Relaxed surfaces of Zn7As8Sn2Na2 (P42/nmc)

Miller indices refer to the conventional cell with roughly a = 4.1 Å, c = 49.0 Å. A slab's termination, or an adsorbate's site, needn't be the most stable one. Unless it was free, the lattice is the bulk crystal's, which may come from another functional.

A (1 0 10) slab (64 As, 16 Na, 16 Sn and 56 Zn atoms), relaxed in r2SCAN+rVV10:
152
Lattice="4.1316 0 0 0 64.0307 0 0 0 27.7874" pbc="T T F"
Sn 2.066 49.947 7.444
Zn 2.066 42.632 7.671
As 2.066 40.192 7.839
Zn 2.066 10.903 8.012
Sn 2.066 57.124 7.98
As 0 43.78 8.067
Zn 0 46.174 8.131
As 2.066 8.496 8.264
As 2.066 47.367 8.334
As 0 12.052 8.609
As 2.066 15.582 8.614
Na 0 38.221 8.716
Zn 0 53.287 8.666
As 0 50.9 8.83
Zn 0 41.221 8.855
As 2.066 54.539 8.883
Na 0 6.598 9.122
As 2.066 22.521 9.189
Na 2.066 34.824 9.313
Zn 2.066 0.125 9.507
Zn 0 9.724 9.489
As 0 58.023 9.476
Zn 0 60.358 9.455
Na 2.066 3.224 9.55
Zn 2.066 13.373 9.586
Zn 2.066 31.725 9.646
As 2.066 61.744 9.611
As 0 26.116 9.726
As 0 19.149 9.764
Sn 0 16.537 9.92
As 2.066 29.304 10.043
As 0 32.965 10.13
As 0 1.253 10.211
Zn 2.066 20.303 10.159
Sn 0 23.61 10.384
Zn 2.066 40.076 10.44
Zn 0 43.588 10.585
Zn 2.066 8.231 10.725
Zn 2.066 26.77 10.76
As 2.066 37.462 10.881
Zn 0 30.382 11.032
Sn 2.066 47.117 10.95
Zn 0 62.828 10.956
As 2.066 5.662 11.252
Zn 0 50.669 11.271
As 0 41.148 11.427
As 2.066 44.54 11.5
Sn 2.066 54.266 11.485
As 2.066 12.669 11.934
Zn 0 38.598 11.869
Zn 0 57.717 11.861
As 0 9.197 11.964
Na 0 35.403 12.038
As 0 48.321 12.01
As 2.066 51.703 12.086
Zn 2.066 61.336 12.247
Na 0 3.615 12.281
Zn 0 6.791 12.426
Na 2.066 32.477 12.515
Na 2.066 0.579 12.556
As 0 16.353 12.552
As 2.066 19.689 12.602
Zn 2.066 29.343 12.568
As 0 55.42 12.619
Zn 2.066 10.418 12.792
As 2.066 58.951 12.826
As 0 23.467 13.027
Sn 0 13.807 13.084
Zn 2.066 17.348 13.341
As 2.066 26.865 13.349
As 0 62.478 13.387
As 0 30.473 13.616
Zn 2.066 37.403 13.553
Sn 0 20.953 13.659
Zn 2.066 5.425 13.798
Zn 2.066 24.394 13.862
Zn 0 40.994 13.925
Zn 0 59.963 13.99
Sn 2.066 44.436 14.129
Zn 0 27.986 14.234
As 2.066 34.916 14.171
As 2.066 2.911 14.4
As 0 38.523 14.438
Zn 0 48.041 14.447
Sn 2.066 51.582 14.703
As 2.066 41.922 14.761
As 0 6.437 14.962
Zn 0 54.97 14.995
Na 0 0.779 15.231
As 2.066 9.969 15.168
Zn 0 36.045 15.219
As 0 45.699 15.186
As 2.066 49.035 15.235
Na 0 32.912 15.272
Zn 2.066 58.598 15.361
Zn 0 4.053 15.54
Na 2.066 61.774 15.507
As 0 13.685 15.702
Na 2.066 29.986 15.749
As 2.066 17.067 15.778
As 2.066 56.191 15.823
Zn 2.066 7.671 15.927
Zn 2.066 26.79 15.919
As 0 52.719 15.854
Sn 0 11.122 16.303
As 0 20.848 16.288
As 2.066 24.241 16.361
Zn 2.066 14.72 16.516
As 0 59.726 16.535
Zn 2.066 2.56 16.832
Sn 0 18.271 16.837
Zn 2.066 35.006 16.756
As 0 27.926 16.907
Zn 0 38.619 17.027
Zn 0 57.157 17.062
Zn 2.066 21.8 17.202
Zn 0 25.312 17.347
Sn 2.066 41.778 17.404
As 2.066 0.105 17.576
Zn 0 45.085 17.629
As 2.066 32.423 17.657
As 0 36.084 17.744
Sn 2.066 48.851 17.868
As 2.066 46.24 18.023
Zn 0 33.664 18.142
As 2.066 39.273 18.061
As 0 3.644 18.176
Zn 0 52.016 18.201
Na 0 62.164 18.237
Zn 0 1.233 18.281
Zn 2.066 5.031 18.332
As 2.066 7.366 18.311
Zn 2.066 55.664 18.298
Na 0 30.565 18.474
As 0 42.868 18.598
Na 2.066 58.791 18.666
As 0 10.85 18.905
Zn 2.066 24.167 18.932
As 2.066 14.488 18.957
Zn 2.066 12.101 19.122
Na 2.066 27.167 19.071
As 0 49.807 19.173
As 2.066 53.337 19.179
As 0 18.021 19.454
As 0 56.893 19.524
Zn 2.066 19.215 19.657
As 2.066 21.608 19.72
Sn 0 8.265 19.807
Zn 0 54.486 19.775
As 0 25.196 19.948
Zn 0 22.757 20.117
Sn 0 15.442 20.343

A (113) slab (64 As, 16 Na, 16 Sn and 56 Zn atoms), relaxed in r2SCAN+rVV10 with the first 56 atoms held:
152
Lattice="5.8429 0 0 2.9215 49.6968 0 0 0 26.4351" pbc="T T F"
As 7.304 43.445 11.157
As 7.304 27.752 11.314
Na 4.382 11.775 11.419
Sn 5.843 20.176 11.44
Zn 2.921 4.153 11.538
As 1.461 12.695 11.584
As 4.382 46.604 11.724
As 4.382 30.423 11.792
Zn 2.921 38.949 11.836
Zn 5.843 39.14 11.87
Zn 5.843 6.95 12.039
Zn 2.921 23.045 11.954
Zn 2.921 7.141 12.073
As 4.382 15.667 12.117
As 7.304 49.183 12.185
As 7.304 33.395 12.325
Zn 2.921 41.937 12.371
Sn 5.843 25.914 12.469
Na 4.382 34.316 12.49
As 1.461 18.339 12.595
As 1.461 2.646 12.752
Na 7.304 36.365 12.857
Sn 5.843 44.767 12.878
Zn 2.921 28.744 12.975
As 4.382 37.286 13.022
As 4.382 5.317 13.23
As 4.382 21.498 13.161
Zn 5.843 13.843 13.274
Zn 2.921 14.034 13.308
Zn 2.921 47.636 13.392
Zn 5.843 31.541 13.477
Zn 2.921 31.732 13.511
As 1.461 24.077 13.623
As 7.304 40.258 13.554
As 1.461 8.289 13.763
Zn 5.843 16.831 13.809
Sn 2.921 0.808 13.906
Na 4.382 9.21 13.928
As 4.382 42.929 14.033
As 4.382 27.236 14.189
Na 1.461 11.259 14.295
Sn 2.921 19.661 14.316
Zn 5.843 3.638 14.413
As 4.382 12.18 14.46
As 7.304 46.089 14.599
As 7.304 29.908 14.668
Zn 5.843 38.434 14.712
Zn 2.921 38.625 14.746
Zn 5.843 22.53 14.83
Zn 2.921 6.435 14.915
Zn 5.843 6.626 14.949
As 1.461 15.152 14.992
As 4.382 48.668 15.061
As 4.382 32.88 15.201
Zn 5.843 41.422 15.247
Sn 2.921 25.399 15.344
As 7.882 42.091 7.479
As 3.683 22.942 7.687
Na 4.337 10.197 7.819
As 1.414 9.335 7.918
As 1.932 24.547 7.865
As 3.951 43.891 7.915
Sn 2.446 2.293 8.039
Zn 3.246 15.166 8.054
Zn 2.045 32.502 8.27
As 3.872 28.648 8.414
Na 1.438 12.276 8.509
Sn 2.574 20.592 8.488
Zn 5.502 32.78 8.469
Zn 6.613 18.56 8.625
As 7.029 46.75 8.612
Zn 8.648 48.397 8.6
As 4.398 13.249 8.653
As 1.955 30.176 8.821
Zn 3.938 41.733 8.942
Zn 5.8 23.55 9.048
As 1.489 16.274 9.121
As 3.703 34.103 9.109
Zn 6.168 42.944 9.068
Zn 0.644 3.978 9.207
Zn 2.781 7.886 9.238
Zn 7.856 40.148 9.177
As 1.621 0.078 9.344
Zn 5.946 7.93 9.304
Sn 2.923 26.454 9.524
As 4.416 18.978 9.615
Na 4.227 37.327 9.636
Na 6.924 35.111 9.672
As 4.329 3.07 9.801
Zn 5.707 29.068 9.973
Sn 2.89 45.299 9.979
As 7.199 38.032 10.056
As 1.538 5.969 10.234
Zn 5.836 14.604 10.317
As 1.394 22.018 10.346
Zn 2.964 14.283 10.514
Zn 5.983 48.02 10.452
Zn 3.142 32.124 10.596
As 4.402 24.649 10.747
Zn 6.403 31.639 10.736
As 4.361 8.83 10.914
Zn 2.969 17.359 10.863
As 4.425 40.761 10.931
Sn 5.85 1.28 11.038
Na 1.45 9.846 11.1
Na 7.318 33.784 15.427
As 4.263 17.771 15.458
As 4.463 2.099 15.606
Na 4.388 35.669 15.759
Sn 3.001 44.327 15.758
Zn 5.682 28.37 15.929
As 7.277 36.813 15.9
As 1.579 4.685 15.982
Zn 5.34 14.058 15.985
Zn 2.724 13.227 16.112
As 1.442 20.87 16.123
Zn 5.813 47.152 16.313
As 4.381 7.95 16.51
Zn 2.913 31.015 16.538
Zn 5.834 31.305 16.472
As 4.56 39.631 16.634
Zn 2.388 16.747 16.676
As 4.407 23.577 16.665
Sn 0.07 0.256 16.894
Na 1.507 8.603 16.958
As 7.089 26.576 17.014
As 7.064 42.728 16.96
Zn 3.642 21.273 17.144
Zn 2.913 41.174 17.159
Sn 5.465 19.235 17.289
Zn 3.167 3.15 17.402
Na 4.603 10.885 17.362
Zn 2.952 28.135 17.419
Zn 3.046 37.62 17.53
As 1.747 11.665 17.639
As 4.106 45.776 17.62
Zn 5.729 37.65 17.662
Zn 6.055 4.47 17.862
As 4.667 29.591 17.864
Zn 4.026 6.201 17.985
Sn 6.658 24.078 17.953
As 7.342 32.413 18.016
As 6.702 48.79 18.035
As 4.85 15.287 18.117
As 2.253 0.921 18.305
Zn 6.423 13.521 18.361
As 6.594 17.056 18.451
Na 4.376 33.057 18.479
Sn 6.428 44.98 18.494
Na 7.282 35.237 18.907
As 4.336 36.204 18.904
As 4.228 4.295 19.294

A (101) slab (48 As, 12 Na, 12 Sn and 42 Zn atoms), relaxed in r2SCAN+rVV10 with the first 42 atoms held:
114
Lattice="4.1316 0 0 0 49.092 0 0 0 27.1707" pbc="T T F"
As 2.066 13.46 11.39
Zn 0 15.076 11.527
Zn 2.066 39.622 11.527
As 0 41.014 11.645
As 2.066 19.173 11.873
Sn 0 20.772 12.008
Sn 2.066 45.318 12.008
As 0 46.918 12.143
As 2.066 24.982 12.364
Sn 2.066 2.035 12.499
Sn 0 26.581 12.499
As 0 3.634 12.634
As 2.066 30.885 12.862
Zn 2.066 7.731 12.98
Zn 0 32.277 12.98
As 0 9.347 13.116
Na 2.066 34.825 13.195
Na 0 12.354 13.37
As 2.066 37.832 13.449
Zn 2.066 14.709 13.569
Zn 0 39.255 13.569
As 0 16.294 13.703
Zn 2.066 17.734 13.825
Zn 0 42.28 13.825
As 2.066 43.545 13.931
As 0 22.198 14.202
Zn 2.066 23.503 14.312
Zn 0 48.049 14.312
As 2.066 0.262 14.422
As 0 28.007 14.692
Zn 0 4.726 14.799
Zn 2.066 29.272 14.799
As 2.066 6.165 14.921
Zn 0 7.751 15.055
Zn 2.066 32.297 15.055
As 0 33.72 15.175
Na 2.066 10.106 15.253
Na 0 36.726 15.429
As 2.066 13.112 15.507
Zn 0 14.728 15.644
Zn 2.066 39.274 15.644
As 0 40.667 15.761
As 0 41.347 7.442
As 2.066 19.351 7.458
Zn 2.066 40.159 7.829
As 0 47.407 7.807
Sn 0 20.867 7.951
As 2.066 25.198 8.007
As 0 4.2 8.288
Sn 2.066 45.955 8.371
Sn 2.066 2.658 8.57
As 2.066 31.273 8.641
Sn 0 26.543 8.778
As 0 9.714 8.976
Zn 2.066 8.432 9.054
Na 2.066 35.156 9.066
Na 0 12.715 9.211
Zn 0 32.326 9.234
Zn 0 39.502 9.248
As 0 16.509 9.325
As 2.066 38.109 9.381
Zn 2.066 18.231 9.642
Zn 0 42.516 9.576
Zn 2.066 15.373 9.837
As 2.066 43.841 9.829
As 0 22.496 10.025
Zn 2.066 23.826 10.185
Zn 0 48.395 10.168
As 2.066 0.649 10.259
Zn 0 5.048 10.644
As 0 28.386 10.573
Zn 2.066 29.715 10.551
As 2.066 6.528 10.72
Zn 0 8.149 10.906
Zn 2.066 32.601 10.896
As 0 34.129 11.041
Na 2.066 10.513 11.149
Na 0 37.109 11.303
As 2.066 18.926 15.931
Sn 2.066 44.951 16.202
As 0 46.561 16.244
Sn 0 20.529 16.263
As 2.066 24.648 16.465
As 0 3.176 16.676
Sn 0 26.241 16.704
Sn 2.066 1.528 16.751
As 2.066 30.597 16.99
Zn 2.066 7.359 17.09
Zn 0 32.033 17.162
As 0 9.028 17.297
Na 2.066 34.582 17.29
Na 0 11.964 17.473
Zn 2.066 17.128 17.467
Zn 0 38.863 17.537
Zn 0 42.458 17.487
Zn 2.066 14.215 17.703
As 2.066 37.606 17.762
As 0 15.931 18.018
Zn 2.066 22.761 18.004
Zn 0 48.146 18.089
Zn 2.066 28.535 18.333
As 2.066 43.409 18.259
Zn 0 4.647 18.507
As 0 21.621 18.564
As 2.066 0.085 18.842
Zn 0 7.242 18.904
As 0 27.461 18.959
Zn 2.066 32.21 19.074
As 2.066 5.942 19.332
As 0 33.376 19.346
Na 2.066 9.833 19.429
Na 0 36.318 19.524
Zn 0 14.026 19.637
As 2.066 12.771 19.702

A (101) slab (48 As, 12 Na, 12 Sn and 42 Zn atoms), relaxed in r2SCAN+rVV10 with the first 42 atoms held:
114
Lattice="4.1316 0 0 0 49.092 0 0 0 27.1707" pbc="T T F"
As 2.066 6.513 11.393
Zn 0 8.099 11.527
Zn 2.066 32.645 11.527
As 0 34.067 11.647
Na 2.066 10.453 11.726
Na 0 37.074 11.901
As 2.066 13.46 11.98
Zn 0 15.076 12.116
Zn 2.066 39.622 12.116
As 0 41.014 12.234
As 2.066 19.173 12.462
Sn 0 20.772 12.597
Sn 2.066 45.318 12.597
As 0 46.918 12.732
As 2.066 24.982 12.953
Sn 2.066 2.035 13.088
Sn 0 26.581 13.088
As 0 3.634 13.223
As 2.066 30.885 13.451
Zn 2.066 7.731 13.569
Zn 0 32.277 13.569
As 0 9.347 13.706
Na 2.066 34.825 13.784
Na 0 12.354 13.959
As 2.066 37.832 14.038
Zn 2.066 14.709 14.158
Zn 0 39.255 14.158
As 0 16.294 14.292
Zn 2.066 17.734 14.414
Zn 0 42.28 14.414
As 2.066 43.545 14.521
As 0 22.198 14.791
Zn 2.066 23.503 14.901
Zn 0 48.049 14.901
As 2.066 0.262 15.011
As 0 28.007 15.281
Zn 0 4.726 15.388
Zn 2.066 29.272 15.388
As 2.066 6.165 15.51
Zn 0 7.751 15.644
Zn 2.066 32.297 15.644
As 0 33.72 15.764
As 0 34.35 7.482
Zn 2.066 33.127 7.571
Na 2.066 10.863 7.693
As 2.066 13.807 7.84
Na 0 37.301 7.778
As 0 41.359 8.008
Zn 0 15.047 8.148
As 2.066 19.349 8.088
Zn 2.066 40.212 8.402
As 0 47.433 8.4
Sn 0 20.815 8.638
As 2.066 25.211 8.585
As 0 4.215 8.854
Sn 2.066 45.977 8.935
Sn 2.066 2.634 9.063
Sn 0 26.575 9.326
As 2.066 31.247 9.312
As 0 9.585 9.431
Zn 0 32.7 9.456
Zn 2.066 8.256 9.652
Na 2.066 35.168 9.695
Na 0 12.597 9.861
As 2.066 38.13 9.881
Zn 2.066 15.01 10.011
Zn 0 39.651 9.984
As 0 16.646 10.099
Zn 0 42.556 10.157
Zn 2.066 18.11 10.266
As 2.066 43.863 10.399
As 0 22.522 10.627
As 2.066 0.675 10.837
Zn 2.066 23.867 10.76
Zn 0 48.426 10.776
Zn 0 4.966 11.2
As 0 28.379 11.166
Zn 2.066 29.69 11.184
Na 2.066 10.075 15.827
Na 0 36.697 15.983
As 2.066 13.059 16.147
Zn 0 14.749 16.222
Zn 2.066 39.172 16.28
As 0 40.612 16.356
As 2.066 18.946 16.525
Sn 2.066 44.944 16.802
As 0 46.554 16.828
Sn 0 20.56 16.875
As 2.066 24.65 17.049
Sn 2.066 1.554 17.334
As 0 3.195 17.274
Sn 0 26.243 17.291
Zn 0 31.696 17.309
As 2.066 30.579 17.625
Zn 2.066 7.48 17.661
As 0 9.093 17.783
Na 2.066 34.549 17.929
Zn 2.066 14.57 18.018
Zn 0 42.414 18.03
Na 0 12.008 18.133
Zn 2.066 17.186 18.081
As 2.066 37.486 18.215
Zn 0 38.685 18.158
Zn 2.066 22.779 18.604
As 0 15.768 18.677
Zn 0 48.147 18.667
As 2.066 43.368 18.823
Zn 2.066 28.49 18.95
Zn 0 4.743 19.059
As 0 21.634 19.177
As 2.066 0.083 19.413
Zn 0 7.364 19.438
As 0 27.427 19.563
As 2.066 6.008 19.867

A (108) slab (48 As, 12 Na, 12 Sn and 42 Zn atoms), relaxed in r2SCAN+rVV10 with the first 62 atoms held:
114
Lattice="4.1316 0 0 0 59.0375 0 0 0 27.4073" pbc="T T F"
Sn 2.066 48.527 11.216
Zn 2.066 11.797 11.33
Zn 0 44.988 11.318
Zn 2.066 41.477 11.439
As 0 5.026 11.741
As 0 34.545 11.741
As 2.066 1.368 11.763
As 2.066 30.887 11.763
As 2.066 23.665 11.869
As 2.066 53.183 11.869
As 2.066 16.521 12.029
As 0 27.481 11.955
As 2.066 46.04 12.029
As 0 57 11.955
As 0 20.338 12.114
As 0 49.856 12.114
As 2.066 9.458 12.243
As 0 13.116 12.221
As 2.066 38.976 12.243
As 0 42.635 12.221
Zn 0 32.044 12.545
Zn 0 2.687 12.654
Zn 2.066 28.533 12.666
Zn 2.066 21.423 12.848
Sn 0 24.995 12.768
Sn 0 17.851 12.928
Zn 2.066 14.313 13.03
Zn 0 40.159 13.042
Zn 0 10.801 13.151
Na 0 7.526 13.431
Na 0 37.045 13.431
Na 2.066 4.644 13.977
Na 2.066 34.163 13.977
Zn 2.066 1.369 14.257
Zn 2.066 31.049 14.365
Zn 0 56.895 14.377
Sn 2.066 53.357 14.48
Sn 2.066 46.213 14.639
Zn 0 49.785 14.559
Zn 0 42.675 14.742
Zn 2.066 9.484 14.754
Zn 2.066 39.164 14.862
As 0 2.713 15.165
As 2.066 28.574 15.186
As 0 32.232 15.165
As 2.066 58.092 15.186
As 2.066 21.352 15.293
As 2.066 50.87 15.293
As 0 25.168 15.378
As 0 54.687 15.378
As 2.066 14.208 15.452
As 0 18.025 15.538
As 2.066 43.727 15.452
As 0 47.543 15.538
As 0 10.803 15.645
As 0 40.321 15.645
As 2.066 7.145 15.666
As 2.066 36.663 15.666
Zn 0 29.731 15.968
Zn 0 0.373 16.077
Zn 2.066 26.22 16.089
Sn 0 22.682 16.191
Sn 2.066 58.05 7.189
Sn 2.066 50.936 7.443
Zn 2.066 6.251 7.704
As 2.066 3.789 8.147
Zn 0 2.44 8.162
As 0 7.363 8.264
Zn 0 54.362 8.305
Zn 2.066 43.756 8.435
As 2.066 55.613 8.4
As 0 0.107 8.491
Zn 0 47.291 8.472
As 2.066 48.491 8.564
As 0 51.997 8.714
As 2.066 41.299 8.835
As 0 44.919 8.752
Zn 0 5.113 9.275
Zn 0 42.444 9.63
Na 0 9.76 9.958
Na 0 39.483 10.003
Na 2.066 6.993 10.616
Zn 2.066 3.685 10.763
Na 2.066 36.335 10.756
Zn 0 0.137 10.903
Sn 2.066 55.669 11.028
Zn 2.066 33.29 11.222
Zn 0 52.116 11.181
Zn 2.066 19.092 16.226
Zn 0 37.919 16.185
Sn 0 15.539 16.38
Zn 2.066 12.033 16.504
Zn 0 8.486 16.644
Na 0 34.874 16.652
Na 0 5.177 16.791
Na 2.066 2.41 17.449
Na 2.066 31.725 17.405
Zn 2.066 28.764 17.777
Zn 2.066 7.058 18.133
As 0 29.909 18.572
As 2.066 19.211 18.694
As 2.066 26.289 18.655
As 0 22.717 18.843
As 2.066 12.063 18.917
Zn 2.066 23.917 18.936
As 0 15.595 19.008
Zn 0 27.452 18.972
As 2.066 4.808 19.144
Zn 2.066 16.846 19.102
Zn 2.066 9.73 19.245
As 0 8.382 19.26
Zn 0 5.919 19.703
Sn 0 20.272 19.964
Sn 0 13.158 20.218

A (1 0 11) slab (64 As, 16 Na, 16 Sn and 56 Zn atoms), relaxed in r2SCAN+rVV10 with the first 86 atoms held:
152
Lattice="4.1316 0 0 0 66.7713 0 0 0 29.5966" pbc="T T F"
Zn 2.066 14.542 11.725
Na 0 20.611 11.723
As 2.066 29.715 11.722
Zn 0 47.928 11.725
Zn 2.066 2.452 11.771
As 0 8.576 11.821
Na 2.066 17.679 11.82
Zn 0 23.748 11.818
Zn 0 35.838 11.771
Zn 2.066 57.134 11.818
Sn 0 5.994 12.242
As 2.066 11.97 12.155
Sn 2.066 39.38 12.242
As 0 33.472 12.393
As 2.066 54.682 12.36
Zn 2.066 9.506 12.685
As 0 15.588 12.696
As 2.066 36.798 12.663
Zn 0 42.892 12.685
As 0 58.3 12.901
Zn 0 12.994 13.106
Zn 2.066 46.38 13.106
Na 0 52.591 13.237
As 2.066 61.694 13.235
As 0 40.555 13.334
Na 2.066 49.659 13.333
Zn 2.066 22.484 13.464
Zn 0 55.87 13.464
As 2.066 43.95 13.668
As 2.066 19.89 13.873
Zn 0 25.972 13.885
Zn 2.066 59.358 13.885
As 0 65.452 13.907
As 2.066 2.006 14.176
As 0 47.568 14.21
Sn 2.066 29.484 14.328
Sn 0 62.87 14.328
As 0 23.508 14.415
As 2.066 26.903 14.749
As 0 5.764 14.848
Zn 2.066 11.73 14.752
Na 2.066 14.867 14.846
Na 0 17.799 14.75
Zn 0 20.936 14.845
Zn 0 33.026 14.798
Zn 0 45.116 14.752
Zn 2.066 54.322 14.845
Zn 2.066 66.412 14.798
As 2.066 9.158 15.182
Sn 0 3.182 15.269
Sn 2.066 36.567 15.269
As 0 30.66 15.42
As 2.066 51.87 15.387
Zn 2.066 6.694 15.712
As 0 12.776 15.723
As 2.066 33.986 15.69
Zn 0 40.079 15.712
As 0 55.488 15.928
Zn 0 10.182 16.133
Zn 2.066 43.568 16.133
Na 0 49.779 16.264
As 2.066 58.882 16.262
As 0 37.743 16.361
Na 2.066 46.847 16.36
Zn 2.066 19.672 16.491
Zn 0 53.058 16.491
As 2.066 41.138 16.695
As 2.066 17.078 16.9
Zn 0 23.16 16.912
Zn 2.066 56.546 16.912
As 0 62.64 16.934
As 0 44.756 17.237
As 2.066 65.965 17.203
As 0 20.696 17.442
Sn 2.066 26.672 17.355
Sn 0 60.058 17.355
Zn 2.066 8.918 17.778
Na 0 14.987 17.777
As 2.066 24.091 17.776
Zn 0 30.214 17.825
Zn 0 42.304 17.778
Zn 2.066 63.599 17.825
As 0 2.952 17.875
Na 2.066 12.055 17.873
Zn 0 18.124 17.872
Zn 2.066 51.51 17.872
As 2.066 25.402 7.816
Zn 2.066 27.876 7.829
Sn 2.066 35.216 7.89
As 0 29.004 8.268
Zn 0 31.4 8.422
Na 0 23.337 8.641
As 2.066 32.591 8.671
Zn 0 26.367 8.829
Sn 2.066 42.275 8.762
As 0 36.081 9.333
Zn 0 38.47 9.329
Zn 2.066 60 9.274
As 2.066 57.551 9.36
As 2.066 39.696 9.636
As 0 61.22 9.694
As 2.066 64.637 9.967
Na 0 55.662 10.139
Zn 0 45.457 10.237
As 0 43.133 10.278
Zn 2.066 49.26 10.32
Zn 2.066 25.254 10.417
As 2.066 46.839 10.459
Na 2.066 52.388 10.457
Zn 0 58.784 10.464
As 2.066 22.651 10.841
Zn 0 28.786 10.771
Zn 2.066 62.4 10.894
As 0 50.392 11.021
As 0 1.439 11.148
As 2.066 4.853 11.078
Sn 2.066 32.309 11.28
Sn 0 65.61 11.262
As 0 26.296 11.425
As 2.066 6.37 18.172
Sn 0 0.357 18.317
Sn 2.066 33.827 18.335
As 2.066 31.227 18.448
As 0 27.813 18.519
As 2.066 49.045 18.575
Zn 0 37.037 18.703
Zn 2.066 3.88 18.825
As 0 10.015 18.756
Zn 2.066 40.653 19.133
Na 0 47.05 19.14
As 0 52.599 19.138
Zn 0 7.412 19.179
Zn 0 50.178 19.276
As 2.066 56.305 19.319
Zn 2.066 53.981 19.36
Na 2.066 43.775 19.458
As 0 34.8 19.629
As 2.066 38.217 19.902
As 0 59.742 19.961
As 0 41.887 20.236
Zn 0 39.438 20.322
Zn 2.066 60.967 20.268
As 2.066 63.357 20.264
Zn 2.066 6.299 20.768
Sn 0 57.163 20.834
As 0 0.075 20.926
Na 2.066 9.33 20.955
Zn 2.066 1.267 21.175
As 2.066 3.662 21.328
Sn 0 64.222 21.707
Zn 0 4.79 21.768
As 0 7.265 21.781

A (115) slab (64 As, 16 Na, 16 Sn and 56 Zn atoms), relaxed in r2SCAN+rVV10 with the first 57 atoms held:
152
Lattice="5.8429 0 0 2.9215 51.0522 0 0 0 25.9108" pbc="T T F"
As 4.382 29.114 10.879
As 4.382 39.523 10.939
Sn 5.843 24.557 11.043
Na 1.461 9.79 11.207
As 4.382 20.092 11.234
Zn 2.921 4.927 11.279
Zn 5.843 5.113 11.335
Zn 5.843 15.381 11.352
As 4.382 0.569 11.503
As 4.382 10.686 11.475
Zn 5.843 46.873 11.609
As 7.304 32.007 11.743
As 7.304 42.124 11.715
Zn 2.921 27.312 11.866
Zn 2.921 37.58 11.883
Zn 5.843 37.766 11.939
As 1.461 22.602 11.984
Na 4.382 32.903 12.011
Sn 2.921 18.136 12.175
As 1.461 3.17 12.279
As 1.461 13.579 12.338
Sn 2.921 49.666 12.443
Na 7.304 34.898 12.607
As 4.382 45.2 12.634
Zn 5.843 30.035 12.679
Zn 2.921 30.221 12.734
Zn 2.921 40.489 12.752
As 4.382 25.677 12.902
As 4.382 35.794 12.874
Zn 5.843 20.929 13.009
As 4.382 6.063 13.143
As 4.382 16.18 13.115
Zn 2.921 1.368 13.265
Zn 2.921 11.636 13.283
Zn 5.843 11.822 13.338
Na 1.461 6.959 13.411
As 7.304 47.71 13.383
Sn 5.843 43.244 13.574
As 7.304 28.278 13.679
As 7.304 38.687 13.738
Sn 2.921 23.722 13.843
Na 4.382 8.954 14.006
As 1.461 19.256 14.034
Zn 5.843 4.091 14.079
Zn 2.921 4.277 14.134
Zn 2.921 14.545 14.151
As 1.461 9.85 14.274
As 4.382 50.786 14.302
Zn 2.921 46.037 14.408
As 4.382 31.171 14.543
As 4.382 41.288 14.515
Zn 5.843 26.476 14.665
Zn 5.843 36.744 14.682
Zn 2.921 36.93 14.738
As 4.382 21.766 14.783
Na 7.304 32.067 14.81
Sn 5.843 17.3 14.974
As 4.273 7.713 7.426
Na 1.348 8.647 7.509
As 3.726 18.828 7.461
Zn 2.423 14.667 7.71
As 7.07 40.526 7.818
As 7.971 50.141 7.773
As 6.786 30.261 7.872
Sn 6.579 43.89 7.937
Sn 2.641 24.817 8.009
Zn 6.176 13.625 8.107
As 4.893 31.938 8.135
As 1.902 20.397 8.249
Zn 6.778 22.698 8.201
Zn 2.627 2.569 8.422
Na 4.298 10.68 8.364
Zn 5.601 6.05 8.485
Zn 2.993 6.115 8.603
As 1.028 0.808 8.658
As 1.388 11.5 8.658
Zn 3.243 16.845 8.78
As 4.219 43.004 8.813
As 4.547 23.283 9.144
Na 7.241 33.558 9.055
Zn 7.117 38.579 9.054
Zn 3.25 40.679 9.068
Zn 8.44 48.087 9.07
As 4.381 3.947 9.293
Sn 5.739 19.019 9.297
Na 4.336 36.862 9.321
As 4.373 14.544 9.4
Zn 6.244 28.379 9.365
Zn 3.052 30.677 9.4
Sn 5.99 50.438 9.594
As 7.203 46.024 9.69
Zn 5.905 41.346 9.86
As 1.6 26.384 9.996
Zn 5.89 31.023 10.125
As 7.265 36.514 10.133
Zn 2.865 21.653 10.193
As 1.367 6.805 10.252
As 1.382 17.042 10.303
Zn 2.894 12.712 10.415
Zn 5.902 2.134 10.496
Na 4.363 7.923 10.605
Zn 5.883 12.402 10.554
As 4.449 48.519 10.577
Sn 2.923 44.152 10.765
As 4.339 2.357 15.043
As 4.218 12.772 15.172
Sn 5.844 48.757 15.254
Na 4.367 33.925 15.419
As 7.37 44.391 15.44
Zn 5.868 29.459 15.474
Zn 5.903 39.725 15.524
Zn 2.893 29.16 15.594
As 7.245 24.823 15.685
Zn 5.796 10.873 15.813
As 7.213 35.055 15.765
As 1.409 5.359 15.878
Zn 2.961 20.102 15.894
As 1.579 15.435 15.994
Zn 0.047 0.538 16.14
As 4.279 46.887 16.33
Sn 3.066 42.471 16.423
Zn 2.865 11.121 16.495
Zn 6.16 13.476 16.622
As 4.395 27.368 16.593
Na 4.328 5.054 16.671
Sn 5.909 22.743 16.722
As 4.385 37.911 16.721
Zn 3.237 1.189 16.93
As 4.637 18.503 16.942
Zn 5.517 44.823 16.947
Zn 1.271 3.304 16.969
Na 1.344 8.32 16.976
Zn 3.398 25.02 17.057
As 7.14 49.921 17.196
As 7.24 30.368 17.347
Zn 2.996 35.738 17.416
As 6.871 41.049 17.362
Zn 5.605 35.806 17.533
Zn 2.628 39.287 17.591
As 4.741 9.866 17.732
Sn 2.407 17.413 17.745
Na 4.3 31.153 17.667
As 2.124 21.463 17.844
Zn 6.236 28.223 17.892
As 0.783 11.531 18.103
Sn 3.654 49.027 18.075
As 1.215 1.346 18.184
As 5.047 42.77 18.244
Zn 2.399 27.02 18.286
As 3.849 23.127 18.452
Na 7.195 33.201 18.504
As 4.278 34.144 18.593
